Relaxed structures from a DFT study of gaseous SiFClBr; name: bromochlorofluorosilyl radical

They can include metastable forms and fragments. An ion may have rearranged or come apart. Learned potentials proposed many of the starting structures.

The neutral form of SiFClBr (1 Br, 1 Cl, 1 F and 1 Si atoms, doublet), relaxed in ωB97X-D3(BJ):
4
pbc="F F F"
Si -0.215 -0.469 0.018
F -1.226 0.278 0.998
Cl -0.383 0.395 -1.82
Br 1.824 -0.204 0.804

The cation of SiFClBr (1 Br, 1 Cl, 1 F and 1 Si atoms, charge +1, singlet), relaxed in ωB97X-D3(BJ):
4
pbc="F F F"
Si -0.073 0.035 0.03
F -1.145 0.621 0.97
Cl -0.494 -0.009 -1.86
Br 1.711 -0.647 0.86

The anion of SiFClBr (1 Br, 1 Cl, 1 F and 1 Si atoms, charge -1, singlet), relaxed in ωB97X-D3(BJ):
4
pbc="F F F"
Si -0.358 -0.716 0.066
F -1.154 0.416 0.97
Cl -0.347 0.422 -1.819
Br 1.86 -0.121 0.783
